Relaxed point defects in CsBaSb (Pnma)

Each is one defect in a periodic cell, named by the atoms that it adds and removes. Nearby atoms may have rearranged, and its site needn't be the most stable one. Unless it was free, the lattice is the bulk crystal's, which may come from another functional.

Cs in place of one Sb atom (Ba16Cs17Sb15, charge +3, atomic moments summing to 0.2 μB), loosely relaxed in r2SCAN+rVV10:
48
Lattice="-9.6923 0 10.027 -9.6923 0 -10.027 -9.6923 -11.6629 0" pbc="T T T"
Ba -16.199 -7.27 -9.134
Cs -19.098 -10.211 -7.655
Cs -14.512 -4.432 -6.779
Sb -17.439 -7.374 -5.866
Ba -11.291 -1.432 -5.936
Sb -7.742 -1.37 -5.861
Ba -17.954 -4.458 -4.199
Ba -8.254 -4.297 -4.205
Sb -11.761 -4.307 -4.072
Sb -21.455 -10.207 -3.978
Ba -18.035 -10.203 -3.958
Cs -14.48 -7.029 -3.396
Cs -4.794 -1.715 -3.364
Cs -14.728 -1.497 -3.258
Cs -9.728 -6.94 -1.918
Cs -19.708 -7.191 -1.786
Cs -10.011 -1.556 -1.791
Cs -14.495 -10.19 -1.251
Sb -16.597 -4.426 -0.988
Sb -6.911 -4.31 -0.982
Sb -26.654 -10.2 -0.928
Ba -23.071 -10.205 -0.871
Ba -13.116 -4.363 -0.834
Ba -10.995 -10.208 -0.716
Sb -12.597 -7.466 0.804
Sb -2.913 -1.295 0.802
Ba -16.079 -7.181 0.927
Ba -6.395 -1.556 0.926
Ba -16.197 -1.474 0.888
Sb -22.404 -7.324 0.989
Sb -12.713 -1.425 0.984
Cs -19.561 -10.208 1.712
Cs -19.432 -4.366 1.759
Cs -9.737 -4.388 1.767
Cs -24.223 -10.205 3.305
Cs -14.445 -10.205 3.272
Cs -14.519 -4.301 3.251
Sb -17.463 -7.245 3.998
Sb -7.776 -1.512 3.998
Ba -20.935 -7.274 4.139
Ba -11.295 -7.317 4.092
Ba -11.251 -1.476 4.14
Ba -17.956 -10.213 5.751
Sb -21.474 -10.205 6.01
Sb -11.77 -4.445 5.954
Cs -14.729 -7.266 6.765
Cs -9.745 -1.819 8.109
Ba -13.129 -4.391 9.19

Cs in place of one Sb atom (Ba16Cs17Sb15, charge +1, atomic moments summing to 0.2 μB), relaxed in r2SCAN+rVV10:
48
Lattice="-9.6923 0 10.027 -9.6923 0 -10.027 -9.6923 -11.6629 0" pbc="T T T"
Ba -15.929 -7.315 -9.211
Cs -19.31 -10.222 -8.341
Cs -14.411 -4.394 -6.788
Sb -17.345 -7.255 -6.092
Sb -7.643 -1.502 -6.079
Ba -11.103 -1.451 -5.877
Ba -17.661 -10.201 -4.3
Ba -17.835 -4.358 -4.213
Ba -8.128 -4.418 -4.218
Sb -21.152 -10.212 -3.995
Sb -11.673 -4.371 -4.036
Cs -14.582 -7.209 -3.334
Cs -4.888 -1.574 -3.324
Cs -14.558 -1.485 -3.287
Cs -9.819 -1.999 -1.85
Cs -19.535 -6.795 -1.837
Cs -9.748 -7.306 -1.735
Sb -26.209 -10.217 -0.974
Sb -6.783 -4.422 -1.016
Sb -16.479 -4.344 -1.011
Ba -22.785 -10.211 -0.924
Cs -18.926 -10.23 -0.862
Ba -13.182 -10.229 -0.842
Ba -13.032 -4.384 -0.833
Ba -16.013 -7.324 0.813
Ba -15.924 -1.46 0.823
Ba -6.313 -1.477 0.843
Sb -12.401 -1.408 0.948
Sb -22.104 -7.358 0.958
Sb -12.551 -7.33 0.969
Sb -2.855 -1.457 0.992
Cs -9.566 -4.399 1.742
Cs -19.256 -4.369 1.753
Cs -19.581 -10.22 2.561
Cs -24.09 -10.216 3.183
Cs -14.427 -4.401 3.227
Cs -14.407 -10.224 3.374
Sb -17.37 -7.329 4.015
Sb -7.685 -1.439 4.036
Ba -11.114 -7.314 4.13
Ba -20.878 -7.211 4.21
Ba -11.197 -1.563 4.209
Ba -17.864 -10.213 5.95
Sb -21.395 -10.218 6.04
Sb -11.686 -4.408 5.983
Cs -14.555 -7.294 6.733
Cs -9.743 -1.454 8.294
Ba -13.028 -4.381 9.191

Cs in place of one Sb atom (Ba16Cs17Sb15, charge -1, atomic moments summing to 0.6 μB), relaxed in r2SCAN+rVV10:
48
Lattice="-9.6923 0 10.027 -9.6923 0 -10.027 -9.6923 -11.6629 0" pbc="T T T"
Ba -16.006 -7.298 -9.248
Cs -19.346 -10.224 -8.427
Cs -14.444 -4.422 -6.762
Sb -17.403 -7.234 -6.158
Sb -7.72 -1.538 -6.133
Ba -11.156 -1.467 -5.886
Ba -17.729 -10.206 -4.48
Ba -17.875 -4.426 -4.17
Ba -8.179 -4.352 -4.163
Sb -11.698 -4.384 -4.018
Sb -21.19 -10.225 -3.946
Cs -14.622 -7.267 -3.384
Cs -4.906 -1.528 -3.372
Cs -14.561 -1.481 -3.235
Cs -9.747 -7.294 -1.766
Cs -19.656 -7.002 -1.813
Cs -9.946 -1.78 -1.833
Sb -26.136 -10.223 -0.996
Sb -16.527 -4.384 -1.008
Sb -6.827 -4.358 -0.989
Cs -18.002 -10.244 -0.945
Ba -13.124 -10.224 -0.88
Ba -22.647 -10.217 -0.813
Ba -13.085 -4.431 -0.835
Ba -16.002 -1.476 0.799
Ba -16.04 -7.318 0.943
Ba -6.315 -1.458 0.946
Sb -22.248 -7.28 1.029
Sb -12.524 -7.319 0.984
Sb -12.541 -1.494 1.012
Sb -2.835 -1.474 0.986
Cs -19.288 -4.464 1.718
Cs -9.599 -4.34 1.722
Cs -19.483 -10.197 2.299
Cs -24.113 -10.199 3.239
Cs -14.445 -4.373 3.255
Cs -14.409 -10.222 3.397
Sb -17.343 -7.269 4.146
Ba -11.144 -7.313 4.142
Sb -7.661 -1.489 4.13
Ba -20.836 -7.241 4.195
Ba -11.153 -1.509 4.188
Ba -17.829 -10.213 5.921
Sb -21.315 -10.205 5.993
Sb -11.696 -4.38 5.99
Cs -14.551 -7.31 6.792
Cs -9.742 -1.468 8.249
Ba -13.073 -4.354 9.181

Cs in place of one Sb atom (Ba16Cs17Sb15, charge -3, atomic moments summing to 0.2 μB), relaxed in r2SCAN+rVV10:
48
Lattice="-9.6923 0 10.027 -9.6923 0 -10.027 -9.6923 -11.6629 0" pbc="T T T"
Ba -16.031 -7.294 -9.253
Cs -19.346 -10.231 -8.392
Cs -14.478 -4.359 -6.821
Sb -17.392 -7.25 -6.168
Sb -7.734 -1.493 -6.104
Ba -11.159 -1.449 -5.887
Ba -17.714 -10.165 -4.418
Ba -17.861 -4.479 -4.131
Ba -8.185 -4.303 -4.114
Sb -11.698 -4.393 -4.029
Sb -21.2 -10.219 -3.914
Cs -14.584 -7.274 -3.465
Cs -4.838 -1.588 -3.474
Cs -14.534 -1.488 -3.166
Cs -9.753 -7.301 -1.788
Cs -19.657 -6.997 -1.772
Cs -9.956 -1.777 -1.843
Sb -26.147 -10.218 -1.007
Sb -16.54 -4.384 -0.974
Sb -6.827 -4.355 -0.965
Cs -18.124 -10.268 -0.929
Ba -13.177 -10.237 -0.908
Ba -22.652 -10.216 -0.768
Ba -13.116 -4.464 -0.84
Ba -16.069 -1.471 0.813
Ba -16.047 -7.42 0.928
Sb -22.289 -7.252 1.023
Sb -12.505 -7.33 0.989
Sb -12.623 -1.522 0.994
Sb -2.81 -1.482 0.974
Ba -6.35 -1.365 0.951
Cs -19.265 -4.488 1.74
Cs -9.577 -4.274 1.72
Cs -19.469 -10.208 2.355
Cs -14.479 -4.423 3.195
Cs -24.108 -10.209 3.257
Cs -14.4 -10.225 3.393
Ba -11.123 -7.327 4.131
Ba -11.087 -1.494 4.101
Ba -20.79 -7.261 4.154
Sb -17.305 -7.205 4.191
Sb -7.606 -1.53 4.201
Ba -17.802 -10.205 5.881
Sb -21.285 -10.219 5.979
Sb -11.673 -4.387 5.966
Cs -14.517 -7.305 6.823
Cs -9.751 -1.44 8.201
Ba -13.087 -4.332 9.168

Ba in place of one Sb atom (Ba17Cs16Sb15, charge +1, atomic moments summing to 0.6 μB), loosely relaxed in r2SCAN+rVV10:
48
Lattice="-9.6923 0 10.027 -9.6923 0 -10.027 -9.6923 -11.6629 0" pbc="T T T"
Ba -16.051 -7.171 -9.211
Cs -19.377 -10.144 -8.274
Cs -14.4 -4.373 -6.695
Sb -17.421 -7.141 -6.071
Sb -7.687 -1.362 -5.758
Ba -11.166 -1.399 -5.706
Ba -17.924 -9.889 -4.183
Ba -8.281 -4.468 -4.182
Ba -17.827 -4.338 -4.117
Sb -21.39 -10.107 -3.919
Sb -11.742 -4.413 -3.938
Cs -14.539 -7.251 -3.318
Cs -14.654 -1.423 -3.113
Ba -7.21 -0.989 -2.295
Cs -9.843 -7.32 -1.708
Cs -19.613 -7.127 -1.742
Cs -10.543 -1.556 -1.644
Ba -13.169 -10.34 -0.955
Sb -6.866 -4.2 -1.02
Sb -26.233 -10.142 -0.909
Sb -16.596 -4.387 -0.88
Ba -22.783 -10.131 -0.716
Ba -13.157 -4.399 -0.732
Ba -16.088 -7.358 0.826
Sb -12.654 -7.385 0.948
Sb -22.285 -7.154 0.993
Ba -16.17 -1.413 0.975
Ba -6.159 -1.416 1.04
Sb -2.697 -1.392 1.105
Sb -12.761 -1.449 1.21
Cs -19.308 -10.194 1.746
Cs -9.605 -4.299 1.715
Cs -19.379 -4.334 1.812
Cs -24.224 -10.124 3.349
Cs -14.513 -4.4 3.312
Cs -14.376 -10.154 3.388
Sb -17.366 -7.296 3.986
Ba -20.851 -7.279 4.14
Ba -11.208 -7.242 4.122
Ba -10.94 -1.422 4.122
Sb -7.538 -1.411 4.115
Ba -17.797 -10.144 5.901
Sb -21.249 -10.17 5.98
Sb -11.577 -4.368 5.982
Cs -13.987 -1.465 6.059
Cs -14.587 -7.221 6.813
Cs -9.687 -1.395 8.295
Ba -13.074 -4.179 9.151

Ba in place of one Sb atom (Ba17Cs16Sb15, charge +3), relaxed in r2SCAN+rVV10:
48
Lattice="-9.6923 0 10.027 -9.6923 0 -10.027 -9.6923 -11.6629 0" pbc="T T T"
Ba -16.191 -7.262 -9.137
Cs -19.106 -10.215 -7.514
Cs -14.554 -4.394 -6.797
Sb -17.464 -7.352 -5.887
Ba -11.313 -1.434 -5.95
Sb -7.777 -1.392 -5.884
Ba -17.971 -4.442 -4.22
Ba -8.274 -4.313 -4.23
Sb -11.795 -4.317 -4.088
Sb -21.422 -10.207 -3.988
Ba -17.946 -10.199 -3.858
Cs -14.593 -7.05 -3.385
Cs -4.903 -1.711 -3.369
Cs -14.745 -1.478 -3.252
Cs -9.768 -6.886 -1.928
Cs -19.707 -7.184 -1.8
Cs -9.999 -1.559 -1.801
Ba -14.05 -10.207 -1.082
Sb -16.619 -4.415 -0.995
Sb -6.93 -4.32 -0.997
Sb -26.573 -10.197 -0.941
Ba -22.992 -10.203 -0.852
Ba -13.15 -4.393 -0.848
Ba -10.652 -10.205 -0.682
Sb -12.626 -7.575 0.746
Sb -2.938 -1.183 0.748
Ba -16.164 -7.256 0.851
Ba -16.192 -1.477 0.888
Ba -6.468 -1.498 0.869
Sb -22.401 -7.289 0.987
Sb -12.709 -1.455 0.985
Cs -19.444 -10.213 1.605
Cs -19.436 -4.388 1.757
Cs -9.744 -4.364 1.767
Cs -14.563 -4.359 3.222
Cs -24.233 -10.206 3.315
Cs -14.5 -10.204 3.319
Sb -17.507 -7.271 3.978
Sb -7.817 -1.482 3.988
Ba -11.314 -7.319 4.076
Ba -20.986 -7.304 4.15
Ba -11.298 -1.441 4.151
Ba -17.987 -10.209 5.742
Sb -11.804 -4.434 5.926
Sb -21.55 -10.206 6.158
Cs -14.749 -7.28 6.767
Cs -9.787 -1.862 8.097
Ba -13.158 -4.354 9.174

Ba in place of one Sb atom (Ba17Cs16Sb15, charge +5), relaxed in r2SCAN+rVV10:
48
Lattice="-9.6923 0 10.027 -9.6923 0 -10.027 -9.6923 -11.6629 0" pbc="T T T"
Ba -16.185 -7.262 -9.14
Cs -19.08 -10.208 -7.584
Cs -14.551 -4.453 -6.755
Ba -11.315 -1.422 -5.99
Sb -17.461 -7.375 -5.875
Sb -7.762 -1.364 -5.87
Ba -17.967 -4.46 -4.223
Ba -8.274 -4.297 -4.23
Sb -11.796 -4.288 -4.089
Sb -21.376 -10.21 -3.977
Ba -17.974 -10.205 -3.971
Cs -14.535 -6.983 -3.397
Cs -4.84 -1.769 -3.388
Cs -14.754 -1.477 -3.252
Cs -9.753 -6.874 -1.923
Cs -19.766 -7.136 -1.848
Cs -10.069 -1.616 -1.842
Ba -14.014 -10.205 -1.173
Sb -16.616 -4.431 -0.996
Sb -6.931 -4.304 -1
Sb -26.569 -10.193 -0.949
Ba -22.995 -10.2 -0.861
Ba -13.138 -4.383 -0.831
Ba -10.613 -10.215 -0.733
Sb -12.664 -7.638 0.692
Sb -2.979 -1.13 0.689
Ba -16.186 -1.473 0.875
Sb -22.387 -7.291 1.007
Ba -16.117 -7.109 0.977
Ba -6.434 -1.634 0.978
Sb -12.701 -1.448 0.996
Cs -19.638 -10.198 1.715
Cs -19.456 -4.394 1.758
Cs -9.75 -4.366 1.769
Cs -24.236 -10.206 3.306
Cs -14.565 -4.261 3.273
Cs -14.446 -10.212 3.362
Sb -17.519 -7.264 4.008
Ba -11.325 -7.328 4.038
Sb -7.831 -1.492 4.007
Ba -20.988 -7.276 4.183
Ba -11.301 -1.484 4.171
Ba -17.954 -10.214 5.739
Sb -11.797 -4.471 5.931
Sb -21.582 -10.213 6.148
Cs -14.757 -7.279 6.768
Cs -9.768 -1.884 8.102
Ba -13.15 -4.368 9.185

Ba in place of one Sb atom (Ba17Cs16Sb15, charge -1, atomic moments summing to 1.1 μB), relaxed in r2SCAN+rVV10:
48
Lattice="-9.6923 0 10.027 -9.6923 0 -10.027 -9.6923 -11.6629 0" pbc="T T T"
Ba -15.994 -7.308 -9.241
Cs -19.339 -10.22 -8.418
Cs -14.458 -4.431 -6.743
Sb -17.414 -7.22 -6.142
Sb -7.72 -1.533 -6.118
Ba -11.176 -1.482 -5.908
Ba -17.858 -10.201 -4.516
Sb -21.318 -10.217 -4.094
Ba -17.898 -4.433 -4.147
Ba -8.204 -4.338 -4.144
Sb -11.697 -4.38 -4.007
Cs -14.634 -7.281 -3.335
Cs -4.933 -1.496 -3.327
Cs -14.558 -1.443 -3.226
Cs -9.944 -1.602 -1.866
Cs -9.727 -7.292 -1.771
Cs -19.647 -7.163 -1.847
Sb -26.105 -10.216 -1.011
Sb -16.534 -4.394 -0.993
Sb -6.825 -4.365 -0.994
Ba -13.058 -10.219 -0.881
Ba -22.475 -10.211 -0.815
Ba -17.611 -10.23 -0.793
Ba -13.077 -4.407 -0.84
Ba -15.998 -1.461 0.799
Ba -16.017 -7.261 0.977
Sb -12.522 -7.317 0.953
Sb -12.556 -1.526 1.041
Ba -6.305 -1.517 0.986
Sb -2.823 -1.468 0.957
Sb -22.248 -7.243 1.054
Cs -19.3 -4.444 1.712
Cs -9.603 -4.321 1.702
Cs -19.508 -10.211 2.193
Cs -24.138 -10.206 3.267
Cs -14.466 -10.217 3.325
Cs -14.454 -4.351 3.278
Ba -11.175 -7.286 4.115
Sb -17.365 -7.247 4.136
Sb -7.671 -1.512 4.137
Ba -20.847 -7.256 4.207
Ba -11.153 -1.498 4.197
Ba -17.836 -10.215 5.892
Sb -21.315 -10.212 5.997
Sb -11.699 -4.387 6.003
Cs -14.559 -7.333 6.795
Cs -9.725 -1.467 8.247
Ba -13.064 -4.365 9.179

Ba in place of one Sb atom (Ba17Cs16Sb15, charge -3, atomic moments summing to 0.5 μB), relaxed in r2SCAN+rVV10:
48
Lattice="-9.6923 0 10.027 -9.6923 0 -10.027 -9.6923 -11.6629 0" pbc="T T T"
Ba -15.996 -7.343 -9.225
Cs -19.36 -10.211 -8.398
Cs -14.44 -4.418 -6.76
Sb -17.414 -7.238 -6.134
Sb -7.718 -1.491 -6.093
Ba -11.165 -1.465 -5.926
Ba -17.895 -10.171 -4.402
Sb -21.403 -10.206 -4.173
Ba -17.89 -4.459 -4.115
Ba -8.201 -4.298 -4.119
Sb -11.675 -4.356 -4.032
Cs -14.587 -7.25 -3.398
Cs -4.869 -1.501 -3.383
Cs -14.538 -1.421 -3.226
Cs -9.832 -1.486 -1.872
Cs -9.725 -7.298 -1.798
Cs -19.559 -7.246 -1.83
Sb -26.1 -10.207 -1.023
Sb -6.815 -4.461 -1
Sb -16.512 -4.276 -0.985
Ba -13.294 -10.217 -0.904
Ba -13.059 -4.384 -0.869
Ba -22.4 -10.204 -0.837
Ba -17.454 -10.242 -0.729
Ba -15.994 -1.396 0.825
Sb -12.458 -7.285 0.922
Sb -2.766 -1.489 0.93
Sb -22.265 -7.235 1.047
Ba -15.977 -7.18 0.959
Ba -6.281 -1.61 0.989
Sb -12.563 -1.515 1.026
Cs -19.277 -4.468 1.699
Cs -9.582 -4.286 1.689
Cs -19.432 -10.216 2.203
Cs -24.152 -10.183 3.327
Cs -14.527 -10.216 3.262
Cs -14.466 -4.328 3.263
Ba -11.168 -7.275 4.093
Ba -20.823 -7.265 4.183
Sb -17.343 -7.205 4.176
Ba -11.127 -1.471 4.172
Sb -7.657 -1.537 4.195
Ba -17.817 -10.204 5.883
Sb -21.293 -10.203 6.014
Sb -11.682 -4.384 5.978
Cs -14.54 -7.351 6.799
Cs -9.719 -1.442 8.226
Ba -13.06 -4.371 9.148

Ba in place of one Sb atom (Ba17Cs16Sb15, charge +2, atomic moments summing to 0.3 μB), relaxed in r2SCAN+rVV10:
48
Lattice="-9.6923 0 10.027 -9.6923 0 -10.027 -9.6923 -11.6629 0" pbc="T T T"
Ba -16.19 -7.279 -9.13
Cs -19.1 -10.217 -7.465
Cs -14.567 -4.378 -6.81
Sb -17.447 -7.348 -5.892
Ba -11.289 -1.425 -5.903
Sb -7.756 -1.401 -5.879
Ba -17.967 -4.445 -4.212
Ba -8.27 -4.312 -4.208
Sb -11.787 -4.318 -4.08
Sb -21.411 -10.207 -3.961
Ba -17.885 -10.197 -3.76
Cs -14.58 -7.052 -3.408
Cs -4.881 -1.707 -3.407
Cs -14.74 -1.483 -3.254
Cs -9.776 -6.902 -1.952
Cs -19.693 -7.183 -1.814
Cs -9.968 -1.554 -1.811
Ba -14.162 -10.213 -1.159
Sb -16.626 -4.356 -0.993
Sb -6.93 -4.381 -0.993
Sb -26.618 -10.196 -0.936
Ba -22.981 -10.203 -0.856
Ba -13.163 -4.387 -0.851
Ba -10.747 -10.198 -0.632
Sb -12.643 -7.547 0.747
Ba -16.182 -7.26 0.804
Ba -6.473 -1.501 0.822
Sb -2.938 -1.202 0.759
Ba -16.195 -1.461 0.898
Sb -22.393 -7.294 0.981
Sb -12.703 -1.45 0.978
Cs -19.425 -10.211 1.626
Cs -19.426 -4.361 1.762
Cs -9.741 -4.386 1.762
Cs -14.588 -4.381 3.205
Cs -24.228 -10.205 3.325
Cs -14.51 -10.203 3.309
Sb -17.512 -7.255 3.983
Sb -7.821 -1.491 3.988
Ba -20.981 -7.297 4.145
Ba -11.285 -7.336 4.106
Ba -11.296 -1.452 4.14
Ba -17.982 -10.206 5.739
Sb -11.796 -4.444 5.927
Sb -21.521 -10.208 6.142
Cs -14.738 -7.274 6.759
Cs -9.798 -1.839 8.066
Ba -13.161 -4.357 9.169

Ba in place of one Sb atom (Ba17Cs16Sb15, charge +4, atomic moments summing to 0.2 μB), relaxed in r2SCAN+rVV10:
48
Lattice="-9.6923 0 10.027 -9.6923 0 -10.027 -9.6923 -11.6629 0" pbc="T T T"
Ba -16.185 -7.263 -9.14
Cs -19.088 -10.208 -7.561
Cs -14.558 -4.424 -6.779
Ba -11.314 -1.429 -5.972
Sb -17.458 -7.367 -5.879
Sb -7.767 -1.376 -5.874
Ba -17.97 -4.458 -4.215
Ba -8.276 -4.299 -4.222
Sb -11.797 -4.299 -4.085
Sb -21.396 -10.208 -3.985
Ba -17.962 -10.203 -3.924
Cs -14.551 -7.014 -3.386
Cs -4.863 -1.74 -3.376
Cs -14.746 -1.485 -3.254
Cs -9.758 -6.881 -1.925
Cs -19.738 -7.17 -1.825
Cs -10.038 -1.574 -1.824
Ba -14.033 -10.203 -1.117
Sb -16.616 -4.431 -0.987
Sb -6.928 -4.304 -0.99
Sb -26.581 -10.196 -0.949
Ba -22.995 -10.202 -0.862
Ba -13.14 -4.386 -0.835
Ba -10.637 -10.21 -0.716
Sb -12.645 -7.608 0.719
Sb -2.962 -1.153 0.717
Ba -16.146 -7.204 0.906
Ba -16.187 -1.476 0.882
Ba -6.463 -1.54 0.908
Sb -22.393 -7.296 0.997
Sb -12.704 -1.448 0.993
Cs -19.557 -10.203 1.676
Cs -19.445 -4.388 1.759
Cs -9.747 -4.369 1.771
Cs -24.231 -10.205 3.302
Cs -14.468 -10.206 3.341
Cs -14.568 -4.311 3.25
Sb -17.512 -7.265 3.99
Sb -7.82 -1.492 3.993
Ba -11.317 -7.323 4.058
Ba -20.99 -7.278 4.167
Ba -11.3 -1.471 4.163
Ba -17.979 -10.212 5.737
Sb -11.802 -4.456 5.933
Sb -21.565 -10.209 6.149
Cs -14.749 -7.272 6.768
Cs -9.772 -1.881 8.097
Ba -13.152 -4.366 9.182

Ba in place of one Sb atom (Ba17Cs16Sb15, charge -2, atomic moments summing to 1.5 μB), loosely relaxed in r2SCAN+rVV10:
48
Lattice="-9.6923 0 10.027 -9.6923 0 -10.027 -9.6923 -11.6629 0" pbc="T T T"
Ba -15.998 -7.337 -9.204
Cs -19.329 -10.21 -8.367
Cs -14.46 -4.421 -6.759
Sb -17.436 -7.28 -6.09
Sb -7.735 -1.444 -6.072
Ba -11.193 -1.463 -5.915
Sb -21.478 -10.202 -4.172
Ba -17.978 -10.184 -4.216
Ba -8.185 -4.303 -4.156
Ba -17.898 -4.44 -4.15
Sb -11.687 -4.38 -4.033
Cs -14.637 -7.311 -3.269
Cs -4.911 -1.451 -3.272
Cs -14.583 -1.429 -3.263
Cs -9.72 -7.3 -1.79
Cs -19.678 -7.122 -1.806
Cs -9.968 -1.625 -1.822
Sb -26.107 -10.208 -1.024
Sb -6.818 -4.45 -1.006
Sb -16.531 -4.302 -0.998
Ba -13.078 -4.368 -0.866
Ba -22.473 -10.201 -0.85
Ba -16.989 -10.226 -0.783
Ba -12.941 -10.217 -0.841
Ba -16.001 -1.416 0.831
Ba -15.967 -7.226 0.891
Sb -12.476 -7.23 0.94
Ba -6.247 -1.546 0.886
Sb -2.763 -1.539 0.95
Sb -12.559 -1.488 1.037
Sb -22.257 -7.265 1.059
Cs -19.282 -4.413 1.733
Cs -9.58 -4.331 1.715
Cs -19.449 -10.208 2.088
Cs -14.483 -10.205 3.198
Cs -14.47 -4.331 3.246
Cs -24.18 -10.197 3.362
Ba -11.202 -7.275 4.101
Sb -17.364 -7.217 4.091
Sb -7.67 -1.533 4.075
Ba -20.837 -7.264 4.197
Ba -11.145 -1.47 4.177
Ba -17.788 -10.211 5.842
Sb -21.26 -10.205 5.967
Sb -11.703 -4.362 5.97
Cs -14.59 -7.325 6.759
Cs -9.72 -1.44 8.23
Ba -13.064 -4.39 9.156

Ba in place of one Sb atom (Ba17Cs16Sb15, charge -4, atomic moments summing to 0.3 μB), relaxed in r2SCAN+rVV10:
48
Lattice="-9.6923 0 10.027 -9.6923 0 -10.027 -9.6923 -11.6629 0" pbc="T T T"
Ba -15.99 -7.347 -9.215
Cs -19.379 -10.224 -8.387
Cs -14.406 -4.428 -6.77
Sb -17.423 -7.247 -6.143
Sb -7.733 -1.469 -6.08
Ba -11.164 -1.464 -5.926
Ba -17.894 -10.15 -4.348
Sb -21.408 -10.193 -4.189
Ba -17.871 -4.464 -4.116
Ba -8.178 -4.305 -4.129
Sb -11.649 -4.359 -4.033
Cs -14.623 -7.246 -3.352
Cs -4.899 -1.503 -3.359
Cs -14.556 -1.439 -3.248
Cs -9.802 -1.467 -1.868
Cs -19.57 -7.256 -1.838
Cs -9.72 -7.286 -1.802
Sb -26.114 -10.223 -1.001
Sb -6.816 -4.495 -0.999
Sb -16.516 -4.256 -0.987
Ba -22.39 -10.216 -0.852
Ba -13.271 -10.219 -0.907
Ba -13.065 -4.375 -0.887
Ba -17.394 -10.26 -0.713
Sb -12.465 -7.272 0.902
Sb -2.773 -1.494 0.934
Ba -16.002 -1.414 0.852
Sb -22.262 -7.243 1.028
Ba -15.975 -7.135 0.957
Ba -6.279 -1.676 1.024
Sb -12.566 -1.508 1.015
Cs -19.286 -4.463 1.723
Cs -9.598 -4.297 1.704
Cs -19.447 -10.225 2.202
Cs -14.513 -10.181 3.225
Cs -24.149 -10.164 3.312
Cs -14.448 -4.335 3.254
Ba -11.171 -7.26 4.077
Ba -20.818 -7.254 4.17
Sb -17.342 -7.225 4.171
Ba -11.15 -1.474 4.171
Sb -7.685 -1.526 4.205
Ba -17.82 -10.203 5.893
Sb -21.292 -10.184 6.001
Sb -11.663 -4.385 5.973
Cs -14.549 -7.355 6.794
Cs -9.726 -1.435 8.212
Ba -13.058 -4.365 9.131

Ba in place of one Cs atom (Ba33Cs31Sb32, charge +1), relaxed in r2SCAN+rVV10:
96
Lattice="9.6923 -11.6629 10.027 -9.6923 -11.6629 10.027 9.6923 -11.6629 -10.027" pbc="T T T"
Ba 8.111 -13.163 -5.78
Ba 11.176 -15.982 -4.189
Sb 7.703 -16.079 -3.987
Sb 7.688 -10.204 -4.044
Cs 14.469 -18.943 -3.305
Cs 4.787 -18.926 -3.23
Cs 4.723 -13.11 -3.222
Cs 4.723 -7.299 -3.219
Cs 9.619 -18.958 -1.726
Cs 9.627 -13.138 -1.705
Sb 12.571 -21.868 -1.005
Sb 12.586 -16.056 -1.021
Sb 2.839 -16.005 -1.01
Sb 2.84 -10.204 -0.99
Sb 2.84 -4.408 -1.007
Ba 16.057 -21.869 -0.944
Ba 6.324 -10.205 -0.853
Sb 2.611 -21.868 -0.76
Ba 6.218 -21.867 -0.827
Ba 6.321 -16.031 -0.834
Ba 13.143 -18.968 0.833
Ba 3.348 -18.879 0.858
Ba 3.336 -13.112 0.866
Ba 3.336 -7.298 0.87
Sb 6.816 -18.963 0.984
Sb 6.818 -13.118 0.996
Cs 9.758 -21.868 1.701
Cs 9.785 -16.067 1.734
Cs 0.061 -16.048 1.75
Cs 0.063 -4.359 1.749
Cs 0.077 -10.203 1.759
Ba 0.153 -21.866 1.897
Cs 14.626 -21.869 3.243
Cs 4.896 -21.868 3.267
Cs 4.93 -16.026 3.259
Cs 4.902 -10.206 3.257
Sb 11.713 -24.776 3.977
Sb 1.865 -24.642 3.954
Sb 1.866 -19.09 3.954
Sb 11.714 -18.961 3.979
Sb 1.975 -13.142 4.047
Sb 1.972 -7.267 4.049
Ba 8.224 -24.763 4.14
Ba 8.225 -18.973 4.14
Ba 8.226 -13.144 4.144
Ba -1.584 -18.91 4.245
Ba -1.5 -13.103 4.175
Ba -1.501 -7.308 4.175
Ba 11.171 -27.673 5.838
Ba 11.181 -21.869 5.843
Ba 1.482 -16.089 5.84
Ba 11.171 -16.065 5.841
Ba 1.452 -10.205 5.876
Sb 7.732 -10.206 5.926
Sb 7.687 -27.671 5.987
Ba 1.455 -21.866 5.982
Sb 7.699 -21.869 6.006
Sb 7.687 -16.067 5.989
Sb -1.99 -15.996 6.039
Sb -2.047 -10.206 6.051
Cs 4.757 -24.768 6.724
Cs 4.757 -18.966 6.723
Cs 4.779 -13.131 6.723
Cs -4.905 -13.147 6.797
Cs 9.641 -30.565 8.192
Cs 9.642 -13.172 8.195
Cs 9.61 -24.77 8.266
Cs 9.609 -18.968 8.267
Cs -0.067 -18.934 8.323
Cs -0.075 -13.115 8.301
Sb 2.894 -16.024 9.008
Sb 2.876 -21.87 9.1
Ba 6.372 -27.743 9.179
Ba 6.354 -21.867 9.194
Ba -3.371 -16.042 9.193
Ba 6.373 -15.994 9.179
Ba 3.379 -24.807 10.881
Ba 3.378 -18.932 10.882
Ba -6.344 -13.194 10.886
Ba 3.45 -13.107 10.858
Sb 6.999 -30.735 11.021
Sb 6.854 -24.811 11.006
Sb -2.874 -18.954 11.024
Sb 6.852 -18.922 11.01
Sb -2.876 -13.108 11.011
Sb 6.999 -13.003 11.024
Cs 0.08 -21.868 11.819
Cs 0.093 -16.007 11.762
Cs 4.917 -27.686 13.287
Cs 4.91 -21.869 13.266
Cs 4.92 -16.051 13.289
Cs -4.763 -16.047 13.284
Sb 2.017 -24.786 14.071
Sb 2.016 -18.955 14.072
Ba -1.467 -18.93 14.171
Ba 1.501 -21.87 15.936
